Relaxed structures from a DFT study of the aqueous cleavage of the Si-H bond of SiF3-H by HF; 3 further explicit waters

They can include metastable forms and fragments. Learned potentials proposed many of the starting structures.

The products' complex (4 F, 8 H, 3 O and 1 Si atoms, singlet), relaxed in B3LYP-D4 in a continuum of water:
16
pbc="F F F"
F -0.633 1.544 -0.079
Si -1.187 0.649 -1.411
F -1.736 -0.24 -2.733
F -1.359 2.034 -2.254
H -0.51 -2.315 1.327
F -2.464 0.15 -0.528
O 1.961 -0.489 0.453
O 0.675 0.775 2.179
O 0.266 -0.193 -1.412
H -1.149 -1.978 1.089
H 1.492 0.013 1.258
H 2.792 -0.025 0.243
H 0.176 0.191 2.774
H 0.019 1.127 1.539
H 1.315 -0.368 -0.346
H 0.341 -0.875 -2.098

An intermediate (4 F, 8 H, 3 O and 1 Si atoms, singlet), relaxed in B3LYP-D4 in a continuum of water:
16
pbc="F F F"
F -0.041 -3.395 0.25
Si -0.27 -1.877 0.945
F -1.375 -1.486 -0.208
F -0.498 -0.292 1.644
H -0.634 -2.465 2.24
F 1.267 -1.439 0.553
O 2.26 1.011 -0.544
O -1.585 0.957 -1.712
O -0.063 1.794 0.153
H 2.199 0.104 -0.19
H 0.901 1.577 -0.149
H 2.997 1.426 -0.066
H -2.46 1.377 -1.755
H -1.746 0.058 -1.367
H -0.687 1.554 -0.636
H -0.265 1.097 0.841

The reactants' complex (4 F, 8 H, 3 O and 1 Si atoms, singlet), relaxed in B3LYP-D4 in a continuum of water:
16
pbc="F F F"
F 3.292 0.307 0.796
Si 2.031 0.503 -0.174
F 2.723 0.903 -1.561
F 1.426 -0.958 -0.371
H 1.172 1.547 0.337
F 0.879 -0.182 2.347
O -1.193 -1.336 1.824
O -2.223 -0.249 -0.383
O -0.157 0.851 -1.838
H 0.008 -0.653 2.146
H -1.601 -0.942 0.999
H -1.854 -1.226 2.526
H -1.505 0.14 -0.938
H -2.661 -0.899 -0.953
H -0.3 1.785 -2.064
H -0.037 0.408 -2.693

An intermediate (4 F, 8 H, 3 O and 1 Si atoms, singlet), relaxed in B3LYP-D4 in a continuum of water:
16
pbc="F F F"
F -0.945 -2.638 -0.149
Si -0.824 -1.004 0.28
F -0.299 -0.626 -1.27
F -0.827 0.732 0.605
H -1.551 -1.211 1.555
F 0.753 -1.166 0.893
O 2.772 0.457 0.122
O -2.672 -0.706 -0.529
O 1.063 2.219 -0.163
H 2.175 -0.253 0.453
H 1.877 1.519 -0.065
H 3.402 0.636 0.839
H -2.749 -0.905 -1.479
H -3.385 -1.202 -0.09
H 0.971 2.46 -1.103
H 0.239 1.688 0.102
